Relaxed crystal structures

HfSe (Pnma), relaxed in r2SCAN:
{"group": "Pnma", "cell": {"a": 7.148, "b": 3.461, "c": 6.389}, "sites": [["Hf", "4c", 0.0076, 0.25, 0.1977], ["Se", "4c", 0.2143, 0.25, 0.5743]]}

HfTe (Pnma), relaxed in r2SCAN:
{"group": "Pnma", "cell": {"a": 7.487, "b": 3.728, "c": 6.887}, "sites": [["Hf", "4c", 0.0088, 0.25, 0.1835], ["Te", "4c", 0.2042, 0.25, 0.5741]]}
